Relaxed structures from a DFT study of an O vacancy holding one H in amorphous In-Zn oxide (In:Zn = 2:1)

They can include metastable forms and reference structures, such as a clean host or a free molecule. Learned potentials proposed many of the starting structures, and made any amorphous part.

A periodic cell (HIn48O95Zn24, charge +1), relaxed in r2SCAN:
168
Lattice="13.0218 0 0 0 13.0218 0 0 0 13.0218" pbc="T T T"
O 3.983 4.682 0.23
In 12.925 7.556 0.183
O 2.961 1.094 0.339
O 2.19 7.571 0.337
H 7.641 0.765 0.387
O 10.825 8.151 0.536
O 2.62 10.99 0.496
In 7.437 2.579 0.763
Zn 12.985 4.613 0.845
Zn 9.686 6.531 0.764
Zn 3.159 9.208 0.862
O 0.468 12.922 0.882
Zn 7.207 8.924 0.961
O 6.012 12.223 1.042
In 5.867 5.923 1.059
O 5.398 2.054 1.188
O 1.273 3.252 1.154
O 11.162 4.013 1.184
O 5.132 9.3 1.21
In 3.45 2.971 1.292
O 7.745 7.086 1.343
In 8.265 12.105 1.29
O 11.556 10.527 1.442
O 10.241 0.184 1.468
In 2.378 12.547 1.845
O 0.313 6.326 1.864
O 8.433 10.101 2.06
In 12.109 12.273 2.34
In 2.338 6.789 2.355
In 10.503 9.02 2.436
O 8.508 2.877 2.497
O 10.275 6.36 2.633
O 4.415 6.683 2.57
O 2.601 8.914 2.85
O 3.123 4.03 3.045
O 6.564 4.973 2.952
Zn 9.537 1.111 3.086
In 10.397 4.182 3.082
In 5.685 12.689 3.113
O 3.688 0.165 3.234
In 4.773 8.788 3.248
O 7.827 13.006 3.25
O 1.016 11.676 3.296
In 8.253 6.676 3.445
O 12.288 8.63 3.627
In 12.49 6.527 3.807
O 5.722 10.652 3.794
O 1.079 1.53 3.857
In 4.715 4.956 3.896
O 6.734 8.048 3.921
In 1.327 3.604 3.955
O 11.264 12.956 4.022
O 12.401 4.456 4.09
In 1.045 9.777 4.09
O 10.526 2.402 4.159
O 9.48 8.562 4.202
In 7.794 9.982 4.181
In 7.434 3.456 4.251
O 1.645 6.373 4.272
Zn 12.302 1.532 4.478
O 8.909 4.966 4.521
Zn 2.3 0.155 4.675
O 5.441 3.378 5.261
O 9.048 11.259 5.292
O 5.765 12.886 5.305
O 4.269 8.767 5.391
Zn 7.808 13.02 5.403
O 4.665 6.126 5.575
In 11.173 8.729 5.612
Zn 10.941 11.862 5.563
O 8.05 2.051 5.668
O 11.509 6.641 5.731
O 12.327 10.498 5.769
In 4.835 10.886 5.798
O 1.613 4.16 5.94
In 2.728 7.216 5.862
O 1.296 8.73 5.89
O 2.716 11.459 5.875
Zn 5.024 1.541 5.975
In 6.132 7.756 5.963
O 3.106 1.207 6.177
Zn 9.633 5.958 6.177
In 10.15 2.318 6.252
O 12.34 2.423 6.274
O 6.783 9.814 6.288
In 12.588 4.6 6.513
O 7.927 6.819 6.486
O 10.795 0.287 6.849
Zn 2.083 2.631 6.944
O 10.471 4.357 6.976
In 4.744 4.679 7.1
In 1.057 10.405 7.158
O 9.959 8.989 7.285
In 8.552 10.549 7.307
O 8.003 12.608 7.337
Zn 2.967 12.718 7.402
Zn 12.64 0.905 7.471
Zn 7.342 2.696 7.517
O 3.118 6.155 7.721
O 6.647 4.513 7.813
O 5.864 1.489 7.876
O 0.945 12.453 7.933
O 4.82 11.199 8.005
O 5.615 7.607 8.07
O 9.152 2.266 8.205
O 3.6 3.313 8.214
O 0.358 5.19 8.358
O 0.982 2.136 8.49
In 7.402 6.377 8.486
Zn 5.792 9.48 8.534
O 2.407 9.402 8.605
In 6.374 12.588 8.639
In 9.618 0.219 8.662
O 12.677 10.203 8.871
In 9.651 4.197 8.955
O 9.476 6.283 8.993
In 3.623 7.667 9.068
In 10.875 9.178 9.104
O 7.236 10.531 9.087
O 3.691 0.193 9.197
In 2.274 4.677 9.201
O 9.865 11.176 9.159
Zn 4.682 2.057 9.301
O 11.554 0.779 9.444
Zn 2.103 1.038 9.585
In 12.815 12.12 9.787
O 12.172 7.705 9.916
In 3.633 11.055 9.963
O 7.851 0.171 10.116
In 0.894 8.929 10.139
In 12.689 2.469 10.158
O 7.985 3.824 10.181
In 12.668 5.703 10.246
O 4.647 9.124 10.234
O 11.244 4.033 10.268
O 4.02 5.133 10.414
O 2.04 7.114 10.43
O 7.328 6.965 10.529
O 1.629 11.019 10.63
Zn 7.709 2.015 10.704
O 1.082 3.95 10.779
Zn 9.376 7.166 10.76
In 8.34 10.842 10.783
O 9.764 9.083 10.935
O 0.927 0.743 11.005
O 5.462 2.115 11.105
Zn 6.082 8.239 11.33
Zn 7.621 5.234 11.427
O 4.867 11.902 11.472
Zn 5.039 3.969 11.657
O 11.9 11.842 11.717
In 3.262 6.303 12.02
O 9.469 5.685 12.105
O 11.903 2.082 12.196
O 9.109 2.188 12.224
O 0.021 9.339 12.155
O 7.054 9.743 12.178
In 10.498 3.808 12.275
O 12.527 5.763 12.312
In 10.521 0.484 12.426
O 9.304 11.657 12.448
O 5.144 7.057 12.5
In 10.913 10.053 12.478
In 0.827 11.293 12.532
In 4.973 0.623 12.649
In 0.881 1.711 12.873
O 6.708 4.347 12.86
Zn 5.437 10.72 12.899

A periodic cell (HIn48O95Zn24, charge +1), relaxed in HSE06:
168
Lattice="13.0218 0 0 0 13.0218 0 0 0 13.0218" pbc="T T T"
In 12.942 7.564 0.185
O 3.97 4.703 0.255
O 2.199 7.578 0.345
H 7.598 0.792 0.362
O 2.931 1.088 0.373
O 10.837 8.142 0.532
O 2.579 10.986 0.514
Zn 9.682 6.523 0.746
In 7.396 2.579 0.777
Zn 12.975 4.633 0.84
Zn 3.166 9.223 0.879
O 0.439 12.904 0.888
Zn 7.202 8.924 0.96
O 1.261 3.255 1.118
In 5.852 5.915 1.053
O 6.041 12.236 1.05
O 5.353 2.078 1.16
O 11.142 4.046 1.166
O 5.134 9.317 1.228
In 3.416 2.986 1.286
O 7.722 7.075 1.331
In 8.272 12.09 1.301
O 10.22 0.169 1.463
O 11.499 10.512 1.454
O 0.325 6.35 1.874
In 2.343 12.531 1.859
O 8.422 10.092 2.066
In 12.087 12.238 2.339
In 2.344 6.818 2.355
In 10.515 8.968 2.438
O 8.482 2.885 2.49
O 10.237 6.361 2.619
O 4.41 6.676 2.576
O 6.545 4.971 2.949
O 2.622 8.917 2.867
Zn 9.525 1.135 3.062
O 3.129 3.975 3.078
In 10.411 4.202 3.076
In 5.693 12.642 3.117
O 3.695 0.089 3.222
O 7.824 13.004 3.24
In 4.792 8.776 3.255
O 0.978 11.631 3.267
In 8.232 6.657 3.413
O 12.3 8.613 3.633
In 12.549 6.527 3.84
O 5.745 10.629 3.814
O 1.091 1.524 3.872
In 4.707 4.948 3.895
O 6.749 8.035 3.933
In 1.33 3.586 3.98
O 11.27 12.957 4.008
O 10.524 2.42 4.139
O 12.42 4.463 4.057
In 1.048 9.764 4.086
In 7.437 3.466 4.247
O 9.496 8.561 4.198
In 7.812 9.961 4.179
O 1.68 6.396 4.277
Zn 12.298 1.526 4.474
O 8.902 4.972 4.503
Zn 2.358 0.186 4.687
O 5.46 3.388 5.259
O 9.046 11.237 5.29
O 5.766 12.879 5.295
O 4.295 8.76 5.392
Zn 7.808 13.017 5.391
O 4.668 6.117 5.572
In 11.164 8.722 5.611
Zn 10.942 11.862 5.551
O 8.058 2.064 5.656
O 11.519 6.644 5.723
O 12.317 10.477 5.784
In 4.848 10.88 5.802
O 1.584 4.155 5.947
In 2.753 7.238 5.86
O 1.337 8.761 5.887
O 2.744 11.469 5.881
Zn 5.047 1.546 5.973
In 6.146 7.751 5.971
O 3.128 1.226 6.197
In 10.15 2.321 6.235
Zn 9.633 5.949 6.167
O 12.325 2.427 6.263
O 6.787 9.805 6.303
In 12.585 4.585 6.541
O 7.923 6.809 6.503
O 10.793 0.295 6.834
Zn 2.094 2.643 6.968
O 10.476 4.354 6.977
In 4.745 4.697 7.104
In 1.055 10.417 7.158
O 9.976 9 7.295
In 8.561 10.542 7.302
O 8.025 12.597 7.322
Zn 2.988 12.716 7.404
Zn 12.625 0.916 7.484
Zn 7.348 2.703 7.517
O 3.129 6.19 7.722
O 6.631 4.518 7.826
O 5.875 1.483 7.881
O 0.946 12.451 7.943
O 4.841 11.23 8.008
O 5.619 7.617 8.07
O 9.167 2.265 8.185
O 3.599 3.347 8.219
O 0.365 5.218 8.356
O 0.96 2.139 8.489
In 7.397 6.369 8.488
Zn 5.807 9.499 8.524
In 9.629 0.219 8.644
O 2.401 9.433 8.603
In 6.41 12.588 8.614
O 12.684 10.212 8.882
In 9.656 4.181 8.957
O 9.46 6.252 8.994
In 3.62 7.719 9.046
In 10.893 9.191 9.104
O 7.262 10.536 9.082
O 3.67 0.197 9.209
In 2.276 4.71 9.208
O 9.876 11.184 9.157
Zn 4.675 2.047 9.293
O 11.565 0.775 9.433
Zn 2.061 1.011 9.57
In 12.805 12.118 9.793
O 12.193 7.708 9.892
In 3.639 11.076 9.978
O 7.862 0.168 10.088
In 0.899 8.938 10.139
In 12.691 2.466 10.173
O 7.997 3.797 10.173
In 12.65 5.699 10.239
O 4.658 9.155 10.212
O 11.241 4.023 10.275
O 3.985 5.114 10.45
O 2.09 7.172 10.435
O 7.324 6.948 10.521
O 1.632 11.026 10.635
Zn 7.704 1.996 10.725
O 1.057 3.97 10.744
Zn 9.364 7.16 10.746
In 8.362 10.835 10.773
O 9.784 9.083 10.928
O 0.912 0.751 11.018
O 5.435 2.105 11.112
Zn 6.081 8.235 11.318
Zn 7.636 5.209 11.418
O 4.82 11.915 11.514
Zn 5.011 3.952 11.684
O 11.892 11.834 11.72
In 3.272 6.324 12.023
O 9.478 5.669 12.091
O 11.89 2.064 12.201
O 9.113 2.17 12.227
O 0.018 9.342 12.16
O 7.059 9.742 12.165
In 10.479 3.78 12.271
O 12.571 5.794 12.297
In 10.508 0.474 12.436
O 9.294 11.654 12.447
O 5.142 7.067 12.508
In 10.913 10.046 12.485
In 0.821 11.292 12.523
In 4.941 0.632 12.666
In 0.856 1.685 12.895
O 6.699 4.345 12.858
Zn 5.471 10.735 12.904

A periodic cell (HIn48O95Zn24, charge +1), relaxed in r2SCAN:
168
Lattice="13.0218 0 0 0 13.0218 0 0 0 13.0218" pbc="T T T"
In 0.727 1.721 0.004
O 3.75 4.724 0.188
In 0.031 7.672 0.278
O 2.811 1.131 0.403
O 2.204 7.642 0.418
O 10.918 8.132 0.565
O 5.363 1.964 0.731
Zn 12.94 4.671 0.694
Zn 10.369 6.228 0.675
O 2.491 10.97 0.682
In 7.219 2.843 0.832
Zn 3.207 9.253 0.935
O 10.999 4.238 1.005
In 5.716 5.871 1.018
Zn 7.173 8.792 1.023
O 6.32 12.244 1.008
O 0.375 12.918 0.968
In 3.456 2.938 1.212
O 1.102 3.3 1.3
O 5.147 9.334 1.299
O 7.531 6.944 1.433
In 8.384 11.916 1.389
O 10.254 0.053 1.502
O 11.592 10.494 1.472
O 0.362 6.3 1.87
In 2.358 12.641 1.892
O 8.478 9.923 2.135
O 8.586 2.801 2.382
In 2.388 6.743 2.385
O 6.215 4.319 2.528
In 10.557 8.958 2.461
In 12.109 12.202 2.46
O 10.423 6.422 2.67
O 4.453 6.58 2.682
O 2.664 8.855 2.92
In 10.422 4.14 3.008
Zn 9.533 1.042 3.09
O 3.167 3.842 3.056
In 5.771 12.585 3.086
O 7.888 12.934 3.24
O 3.777 0.086 3.259
In 8.399 6.795 3.346
In 4.827 8.729 3.296
O 1.03 11.668 3.376
O 12.324 8.633 3.676
O 1.064 1.407 3.77
In 1.255 3.501 3.762
In 12.511 6.518 3.804
O 5.781 10.596 3.865
O 12.362 4.431 4.014
In 4.723 4.774 3.982
O 6.793 8.014 3.968
O 10.571 2.367 4.094
In 7.454 3.335 4.052
In 1.101 9.748 4.08
O 11.219 12.891 4.13
O 8.813 4.962 4.322
O 1.641 6.386 4.289
O 9.521 8.572 4.269
In 7.828 9.967 4.288
Zn 12.324 1.452 4.488
Zn 2.3 0.064 4.685
O 5.684 3.281 5.244
O 5.791 12.845 5.314
O 4.301 8.747 5.419
O 8.11 1.993 5.545
O 8.909 11.338 5.462
Zn 7.752 0.005 5.642
O 4.698 6.069 5.586
O 11.489 6.598 5.719
In 11.176 8.695 5.694
Zn 10.834 11.848 5.701
O 1.51 4.051 5.784
In 2.728 7.286 5.815
In 4.811 10.889 5.838
Zn 4.961 1.503 5.882
O 1.269 8.778 5.912
O 12.216 10.503 5.882
O 2.704 11.465 5.923
Zn 9.629 5.863 6.032
In 6.17 7.705 5.959
O 3.075 1.199 6.131
In 10.13 2.246 6.193
O 12.324 2.329 6.291
O 6.779 9.731 6.422
In 12.593 4.559 6.45
O 7.952 6.693 6.466
Zn 2.16 2.678 6.902
O 10.475 4.292 6.89
O 10.616 0.296 6.986
Zn 7.029 2.965 7.044
In 1 10.456 7.162
O 9.875 9.024 7.315
Zn 12.589 0.845 7.442
In 4.771 5.236 7.512
In 8.456 10.617 7.479
Zn 2.858 12.815 7.469
O 5.828 1.559 7.74
O 2.923 6.341 7.696
O 7.93 12.696 7.667
O 0.906 12.516 7.856
O 8.835 2.62 8.001
O 3.694 3.555 7.979
O 4.823 11.117 7.987
O 6.619 4.571 8.124
O 5.593 7.453 8.052
O 0.264 5.106 8.353
In 7.528 6.478 8.496
Zn 5.767 9.42 8.496
H 8.431 2.078 8.697
O 1.427 2.378 8.738
O 2.351 9.487 8.661
In 6.129 12.684 8.768
In 9.799 4.279 8.937
O 12.633 10.353 8.914
In 9.746 0.17 8.971
Zn 4.793 2.352 9.076
In 2.166 4.524 9.121
O 9.548 6.316 9.065
In 10.87 9.218 9.094
O 3.681 0.063 9.209
In 3.463 7.67 9.168
O 7.106 10.557 9.249
O 11.82 0.901 9.306
O 9.758 11.097 9.267
O 12.178 7.761 9.796
In 0.019 12.275 9.847
In 3.585 10.996 9.924
Zn 2.552 1.375 10.079
In 12.843 2.562 10.187
O 3.905 5.396 10.208
In 0.807 9.054 10.155
O 4.634 9.054 10.187
O 11.342 4.059 10.29
In 12.702 5.808 10.28
O 7.326 6.923 10.549
O 1.847 7.231 10.53
O 6.538 0.639 10.622
O 8.568 3.573 10.551
O 1.614 11.095 10.714
Zn 8.182 1.604 10.823
O 4.173 2.337 10.889
O 1.086 4.188 10.918
Zn 9.399 7.112 10.891
In 8.297 10.531 10.891
O 9.809 8.996 10.987
O 1.003 0.901 11.095
Zn 7.643 5.144 11.341
Zn 5.989 8.137 11.339
Zn 4.734 4.091 11.533
O 4.577 11.738 11.641
O 11.903 11.867 11.7
In 3.079 6.345 11.997
In 4.978 0.68 12.136
In 10.211 3.615 12.133
O 11.759 2.05 12.194
O 9.409 5.646 12.162
O 0.01 9.391 12.165
O 12.419 5.973 12.349
O 6.983 9.59 12.256
In 10.486 0.362 12.443
O 4.957 7.079 12.527
In 10.951 10.031 12.496
O 9.257 11.526 12.472
O 6.436 4.367 12.582
In 0.799 11.317 12.621
O 8.821 1.927 12.669
Zn 5.505 10.771 12.998

A periodic cell (HIn48O95Zn24, charge +1), relaxed in HSE06:
168
Lattice="13.0218 0 0 0 13.0218 0 0 0 13.0218" pbc="T T T"
In 0.704 1.716 0.028
O 3.737 4.728 0.19
In 0.051 7.673 0.263
O 2.769 1.151 0.447
O 2.216 7.654 0.43
O 10.95 8.136 0.57
O 5.349 1.965 0.656
Zn 12.928 4.687 0.716
Zn 10.39 6.233 0.658
O 2.469 10.988 0.689
In 7.207 2.818 0.803
O 10.982 4.238 0.998
In 5.714 5.859 1.031
Zn 7.163 8.794 1.028
Zn 3.204 9.283 0.963
O 0.355 12.912 0.976
O 6.37 12.218 1.053
In 3.446 2.946 1.206
O 1.082 3.303 1.299
O 5.144 9.35 1.316
O 7.508 6.943 1.447
In 8.415 11.886 1.42
O 10.242 0.051 1.499
O 11.531 10.5 1.497
O 0.37 6.331 1.873
In 2.343 12.644 1.901
O 8.483 9.9 2.151
O 8.548 2.791 2.362
In 2.385 6.779 2.396
O 6.19 4.317 2.532
In 10.568 8.927 2.467
In 12.103 12.188 2.464
O 10.414 6.428 2.658
O 4.438 6.575 2.682
O 2.679 8.868 2.938
In 10.428 4.145 3
Zn 9.517 1.052 3.081
O 3.171 3.8 3.068
In 5.787 12.536 3.099
O 3.792 0.032 3.245
In 8.399 6.788 3.333
In 4.845 8.718 3.303
O 7.901 12.904 3.267
O 1.013 11.645 3.361
O 12.329 8.627 3.685
O 1.064 1.402 3.778
In 1.249 3.483 3.75
In 12.525 6.516 3.811
O 5.803 10.568 3.892
In 7.453 3.339 4.035
O 12.371 4.436 3.964
In 4.71 4.765 3.98
O 6.804 7.997 3.984
O 10.56 2.379 4.081
In 1.099 9.743 4.074
O 11.231 12.89 4.127
O 8.813 4.96 4.296
O 1.648 6.422 4.294
O 9.53 8.555 4.268
In 7.84 9.942 4.298
Zn 12.317 1.454 4.492
Zn 2.341 0.074 4.687
O 5.694 3.273 5.222
O 5.788 12.824 5.308
O 4.322 8.74 5.418
O 8.114 1.993 5.517
O 8.916 11.297 5.472
O 4.695 6.059 5.579
Zn 7.759 13.012 5.624
O 11.496 6.601 5.708
In 11.164 8.688 5.699
Zn 10.832 11.853 5.701
O 1.474 4.045 5.764
In 2.74 7.314 5.808
Zn 4.968 1.489 5.865
O 1.305 8.819 5.907
O 12.198 10.484 5.912
In 4.821 10.88 5.853
O 2.732 11.475 5.934
Zn 9.633 5.857 6.03
In 6.18 7.692 5.967
O 3.08 1.216 6.14
In 10.119 2.253 6.183
O 12.305 2.329 6.29
O 6.784 9.708 6.445
In 12.595 4.548 6.474
O 7.942 6.661 6.477
Zn 2.164 2.7 6.9
O 10.494 4.295 6.895
O 10.602 0.31 6.991
Zn 7.001 2.977 7.021
In 0.994 10.464 7.166
O 9.891 9.015 7.334
Zn 12.569 0.848 7.453
In 4.741 5.272 7.514
In 8.463 10.6 7.485
Zn 2.847 12.823 7.468
O 7.935 12.671 7.649
O 5.819 1.554 7.726
O 2.927 6.396 7.689
O 0.892 12.507 7.851
O 8.81 2.667 7.955
O 3.669 3.595 7.983
O 5.598 7.448 8.049
O 4.851 11.137 7.998
O 6.561 4.57 8.127
O 0.282 5.134 8.354
In 7.506 6.443 8.497
Zn 5.786 9.428 8.497
H 8.466 2.049 8.61
O 1.412 2.392 8.739
O 2.344 9.519 8.673
In 6.156 12.691 8.743
In 9.799 4.265 8.938
O 12.643 10.352 8.933
In 9.754 0.147 8.982
Zn 4.79 2.381 9.044
O 9.521 6.286 9.056
In 10.889 9.223 9.099
O 3.647 0.05 9.219
In 2.154 4.524 9.151
In 3.442 7.712 9.161
O 11.837 0.884 9.318
O 7.139 10.544 9.26
O 9.772 11.085 9.261
O 12.194 7.76 9.802
In 3.593 11.012 9.933
In 0.028 12.273 9.851
Zn 2.531 1.38 10.071
In 12.837 2.548 10.2
O 3.869 5.395 10.231
In 0.808 9.067 10.17
O 4.636 9.066 10.174
O 11.34 4.045 10.281
In 12.682 5.798 10.278
O 8.575 3.576 10.545
O 7.325 6.914 10.538
O 6.525 0.658 10.578
O 1.885 7.287 10.557
O 1.617 11.107 10.722
Zn 8.203 1.596 10.788
O 4.162 2.347 10.859
O 1.05 4.186 10.909
Zn 9.387 7.112 10.867
In 8.321 10.516 10.895
O 9.833 8.996 10.992
O 0.995 0.915 11.117
Zn 5.994 8.138 11.333
Zn 7.653 5.141 11.356
Zn 4.715 4.092 11.548
O 4.573 11.758 11.658
O 11.904 11.867 11.709
In 3.109 6.381 12.008
In 4.977 0.704 12.06
In 10.204 3.608 12.125
O 9.426 5.646 12.148
O 11.743 2.041 12.204
O 0.017 9.405 12.183
O 12.437 5.983 12.346
O 6.99 9.59 12.253
In 10.48 0.353 12.451
O 4.984 7.07 12.538
In 10.962 10.032 12.512
O 9.265 11.513 12.478
O 8.819 1.928 12.65
O 6.436 4.366 12.591
In 0.8 11.335 12.615
Zn 5.538 10.797 13.005
